Relaxed structures: Pnma NiGe(001) on P63mc AlN(11-20)

3 cells of NiGe(001) on 2 of AlN(11-20), with [100] along [1-100]; the film is strained by +1.1% and −3.2% in the plane and +1.3% along its normal. The learned potential PET-MAD placed the film on the substrate, for up to three pairs of terminations. DFT then relaxed up to 6 Å on each side of the interface, with the rest of the substrate held and the rest of the film rigid, and the same atoms of each slab alone.

The interface (48 Al, 24 Ge, 48 N and 24 Ni atoms), relaxed in r2SCAN+rVV10:
144
Lattice="0 5.3721 0 -9.9436 0 0 0 0 43.2" pbc="T T F"
N -6.837 0.896 7.015
N -1.865 0.896 7.015
N -9.321 4.478 7.016
N -4.349 4.478 7.016
Al -5.074 0.734 7.186
Al -0.103 0.734 7.186
Al -7.559 4.64 7.183
Al -2.587 4.64 7.183
N -9.352 1.79 8.535
Al -7.456 1.804 8.498
N -4.381 1.79 8.535
Al -2.484 1.804 8.498
N -6.867 3.582 8.534
Al -4.971 3.568 8.497
N -1.895 3.582 8.534
Al 0.001 3.568 8.497
N -6.881 0.905 10.091
Al -4.981 0.891 10.11
N -1.909 0.905 10.091
Al -0.009 0.891 10.11
N -9.366 4.468 10.09
Al -7.466 4.482 10.109
N -4.394 4.468 10.09
Al -2.494 4.482 10.109
N -9.361 1.79 11.643
Al -7.466 1.794 11.645
N -4.389 1.79 11.643
Al -2.494 1.794 11.645
N -6.876 3.582 11.643
Al -4.98 3.579 11.645
N -1.904 3.582 11.643
Al -0.009 3.579 11.645
N -6.878 0.895 13.192
Al -4.98 0.895 13.192
N -1.906 0.895 13.192
Al -0.008 0.895 13.192
N -9.364 4.477 13.192
Al -7.466 4.477 13.192
N -4.392 4.477 13.192
Al -2.494 4.477 13.192
N -9.364 1.791 14.742
Al -7.466 1.791 14.742
N -4.392 1.791 14.742
Al -2.494 1.791 14.742
N -6.878 3.581 14.742
Al -4.98 3.581 14.742
N -1.906 3.581 14.742
Al -0.008 3.581 14.742
N -6.878 0.895 16.293
Al -4.98 0.895 16.293
N -1.906 0.895 16.293
Al -0.008 0.895 16.293
N -9.364 4.477 16.293
Al -7.466 4.477 16.293
N -4.392 4.477 16.293
Al -2.494 4.477 16.293
N -9.364 1.791 17.844
Al -7.466 1.791 17.844
N -4.392 1.791 17.844
Al -2.494 1.791 17.844
N -6.878 3.581 17.844
Al -4.98 3.581 17.844
N -1.906 3.581 17.844
Al -0.008 3.581 17.844
N -6.88 0.898 19.402
Al -4.983 0.894 19.391
N -1.903 0.905 19.4
Al -0.004 0.898 19.404
N -9.364 4.476 19.397
Al -7.468 4.478 19.392
N -4.389 4.478 19.393
Al -2.491 4.486 19.391
N -4.386 1.789 20.933
N -6.87 3.581 20.932
Al -4.978 3.575 20.943
N -1.905 3.603 20.943
N -9.366 1.788 20.957
Al -7.471 1.794 20.965
Al -2.488 1.811 20.954
Al -0.005 3.581 20.956
N -6.871 0.906 22.525
Al -4.981 0.89 22.47
N -1.901 0.935 22.518
Al -0.005 0.891 22.534
N -9.34 4.48 22.501
Al -7.457 4.487 22.466
N -4.393 4.465 22.504
Al -2.503 4.529 22.471
N -4.317 1.8 23.986
Al -9.887 3.528 24.038
N -6.894 3.554 24
N -1.835 3.664 23.976
Al -7.529 1.748 24.139
N -9.397 1.768 24.058
Al -2.414 1.864 24.098
Al -5.001 3.568 24.095
Ge -4.855 0.508 25.392
Ge -7.704 4.59 25.47
Ge -1.814 4.728 25.602
Ni -0.349 1.28 25.971
Ni -6.753 1.081 26.392
Ni -2.931 1.16 26.518
Ni -9.701 3.993 26.527
Ni -3.851 4.075 26.613
Ge -1.657 2.807 27.35
Ni -6.664 3.711 27.29
Ge -8.484 2.185 27.438
Ge -4.912 2.172 27.527
Ge -0.125 0.22 28.256
Ge -3.379 0.035 28.551
Ge -6.732 0.205 28.596
Ni -8.454 3.911 29.17
Ni -5.063 3.896 29.25
Ni -1.629 3.98 29.323
Ni -8.494 1.217 29.825
Ni -1.702 1.209 29.784
Ni -4.992 1.239 29.856
Ge -6.768 2.825 30.469
Ge -3.345 2.867 30.514
Ge -0.07 2.862 30.573
Ge -8.355 4.939 31.482
Ge -5.041 4.939 31.482
Ge -1.726 4.939 31.482
Ni -6.697 1.196 32.152
Ni -3.382 1.196 32.152
Ni -0.068 1.196 32.152
Ni -6.699 3.904 32.812
Ni -3.384 3.904 32.812
Ni -0.07 3.904 32.812
Ge -8.355 2.275 33.443
Ge -5.041 2.275 33.443
Ge -1.726 2.275 33.443
Ge -6.698 0.182 34.473
Ge -3.383 0.182 34.473
Ge -0.069 0.182 34.473
Ni -8.355 3.943 35.039
Ni -5.041 3.943 35.039
Ni -1.726 3.943 35.039
Ni -8.355 1.331 35.652
Ni -5.04 1.331 35.652
Ni -1.726 1.331 35.652
Ge -6.696 2.855 36.265
Ge -3.382 2.855 36.265
Ge -0.067 2.855 36.265

The strained slab of Pnma NiGe(001) alone (24 Ge and 24 Ni atoms), relaxed in r2SCAN+rVV10:
48
Lattice="0 5.3721 0 -9.9436 0 0 0 0 24" pbc="T T F"
Ge -8.365 4.938 6.411
Ge -5.136 5.013 6.858
Ge -1.653 5.013 6.859
Ni -9.859 1.148 7.448
Ni -6.871 1.148 7.451
Ni -3.395 1.158 7.47
Ni -9.824 3.986 8.023
Ni -6.906 3.986 8.024
Ni -3.396 3.959 8.039
Ge -5.127 2.382 8.472
Ge -1.661 2.384 8.465
Ge -8.366 2.299 8.746
Ge -6.7 0.25 9.646
Ge -3.396 0.253 9.624
Ge -0.086 0.252 9.644
Ni -1.733 3.965 10.25
Ni -8.367 4.004 10.33
Ni -5.054 3.965 10.253
Ni -1.753 1.304 10.95
Ni -8.366 1.323 10.989
Ni -5.036 1.303 10.95
Ge -6.685 2.936 11.615
Ge -3.395 2.939 11.595
Ge -0.103 2.936 11.616
Ge -8.366 4.997 12.551
Ge -5.052 4.997 12.551
Ge -1.737 4.997 12.551
Ni -6.708 1.254 13.221
Ni -3.393 1.254 13.221
Ni -0.079 1.254 13.221
Ni -6.71 3.962 13.881
Ni -3.395 3.962 13.881
Ni -0.081 3.962 13.881
Ge -8.366 2.333 14.512
Ge -5.052 2.333 14.512
Ge -1.737 2.333 14.512
Ge -6.709 0.24 15.542
Ge -3.394 0.24 15.542
Ge -0.08 0.24 15.542
Ni -8.366 4.001 16.108
Ni -5.052 4.001 16.108
Ni -1.737 4.001 16.108
Ni -8.366 1.389 16.721
Ni -5.051 1.389 16.721
Ni -1.737 1.389 16.721
Ge -6.707 2.914 17.334
Ge -3.392 2.914 17.334
Ge -0.078 2.914 17.334
